Relaxed crystal structures

IrAlSi (Amm2), relaxed in r2SCAN:
{"group": "Amm2", "cell": {"a": 3.5, "b": 10.788, "c": 6.897}, "sites": [["Ir", "2a", 0, 0, 0], ["Ir", "4e", 0.5, 0.1488, 0.4968], ["Al", "2a", 0, 0, 0.3628], ["Al", "4d", 0, 0.1993, 0.8101], ["Si", "2b", 0.5, 0, 0.7559], ["Si", "4e", 0.5, 0.143, 0.1304]]}

Ir4Zn2Al3 (I4/mmm), relaxed in r2SCAN:
{"group": "I4/mmm", "cell": {"a": 2.991, "c": 26.997}, "sites": [["Al", "2a", 0, 0, 0], ["Ir", "4e", 0, 0, 0.4448], ["Al", "4e", 0, 0, 0.1126], ["Ir", "4e", 0, 0, 0.3343], ["Zn", "4e", 0, 0, 0.223]]}

OsIrAl3 (I4mm), relaxed in r2SCAN:
{"group": "I4mm", "cell": {"a": 3.1, "c": 14.23}, "sites": [["Al", "2a", 0, 0, 0], ["Ir", "2a", 0, 0, 0.61], ["Os", "2a", 0, 0, 0.3976], ["Al", "2a", 0, 0, 0.202], ["Al", "2a", 0, 0, 0.8095]]}

OsIrZnAl2 (I4mm), relaxed in r2SCAN:
{"group": "I4mm", "cell": {"a": 3.054, "c": 14.508}, "sites": [["Al", "2a", 0, 0, 0], ["Ir", "2a", 0, 0, 0.602], ["Os", "2a", 0, 0, 0.3962], ["Zn", "2a", 0, 0, 0.2022], ["Al", "2a", 0, 0, 0.8053]]}

ReIrAl3 (Cmcm), relaxed in r2SCAN:
{"group": "Cmcm", "cell": {"a": 4.418, "b": 14.219, "c": 4.413}, "sites": [["Ir", "4c", 0, 0.3565, 0.25], ["Re", "4c", 0, 0.1437, 0.25], ["Al", "4c", 0, 0.7513, 0.25], ["Al", "4c", 0, 0.5562, 0.25], ["Al", "4c", 0, 0.948, 0.25]]}

TcIrAl3 (Cmcm), relaxed in r2SCAN:
{"group": "Cmcm", "cell": {"a": 4.393, "b": 14.279, "c": 4.393}, "sites": [["Ir", "4c", 0, 0.3564, 0.25], ["Tc", "4c", 0, 0.1442, 0.25], ["Al", "4c", 0, 0.7511, 0.25], ["Al", "4c", 0, 0.5567, 0.25], ["Al", "4c", 0, 0.9469, 0.25]]}

TcIrAl3 (I4mm), relaxed in revTPSS:
{"group": "I4mm", "cell": {"a": 3.099, "c": 14.399}, "sites": [["Al", "2a", 0, 0, 0], ["Ir", "2a", 0, 0, 0.6099], ["Tc", "2a", 0, 0, 0.3991], ["Al", "2a", 0, 0, 0.2028], ["Al", "2a", 0, 0, 0.8107]]}

ReIrAl3 (I41/amd), relaxed in revTPSS:
{"group": "I4_1/amd", "origin": 1, "cell": {"a": 4.409, "c": 28.455}, "sites": [["Al", "4a", 0, 0, 0], ["Al", "4b", 0, 0, 0.5], ["Al", "8e", 0, 0, 0.097], ["Ir", "8e", 0, 0, 0.1971], ["Re", "8e", 0, 0, 0.3031], ["Al", "8e", 0, 0, 0.401]]}

ReIrAl3 (I41/amd), relaxed in r2SCAN:
{"group": "I4_1/amd", "origin": 1, "cell": {"a": 4.416, "c": 28.438}, "sites": [["Al", "4a", 0, 0, 0], ["Al", "4b", 0, 0, 0.5], ["Al", "8e", 0, 0, 0.097], ["Ir", "8e", 0, 0, 0.1967], ["Re", "8e", 0, 0, 0.3032], ["Al", "8e", 0, 0, 0.4011]]}

OsIrAl3 (Cmcm), relaxed in revTPSS:
{"group": "Cmcm", "cell": {"a": 4.359, "b": 14.298, "c": 4.361}, "sites": [["Ir", "4c", 0, 0.3551, 0.25], ["Os", "4c", 0, 0.1439, 0.25], ["Al", "4c", 0, 0.7504, 0.25], ["Al", "4c", 0, 0.5548, 0.25], ["Al", "4c", 0, 0.9472, 0.25]]}

ReIrAl3 (P3m1), relaxed in r2SCAN:
{"group": "P3m1", "cell": {"a": 4.21, "c": 5.179}, "sites": [["Al", "1a", 0, 0, 0], ["Ir", "1b", "1/3", "2/3", 0.1024], ["Al", "1b", "1/3", "2/3", 0.5902], ["Re", "1c", "2/3", "1/3", 0.816], ["Al", "1c", "2/3", "1/3", 0.3262]]}

ReIrAl3 (P4/mmm), relaxed in r2SCAN:
{"group": "P4/mmm", "cell": {"a": 4.397, "c": 14.373}, "sites": [["Ir", "1a", 0, 0, 0], ["Ir", "1c", 0.5, 0.5, 0], ["Al", "4i", 0, 0.5, 0.1036], ["Ir", "2g", 0, 0, 0.2075], ["Re", "2h", 0.5, 0.5, 0.2073], ["Al", "4i", 0, 0.5, 0.2966], ["Al", "2g", 0, 0, 0.4055], ["Al", "2h", 0.5, 0.5, 0.4024], ["Re", "2e", 0, 0.5, 0.5]]}

ReIr2Al4 (I41/amd), relaxed in revTPSS:
{"group": "I4_1/amd", "origin": 1, "cell": {"a": 4.348, "c": 40.498}, "sites": [["Al", "8e", 0, 0, 0.0366], ["Al", "8e", 0, 0, 0.1051], ["Ir", "8e", 0, 0, 0.1764], ["Ir", "8e", 0, 0, 0.2501], ["Re", "8e", 0, 0, 0.3239], ["Al", "8e", 0, 0, 0.3933], ["Al", "8e", 0, 0, 0.463]]}
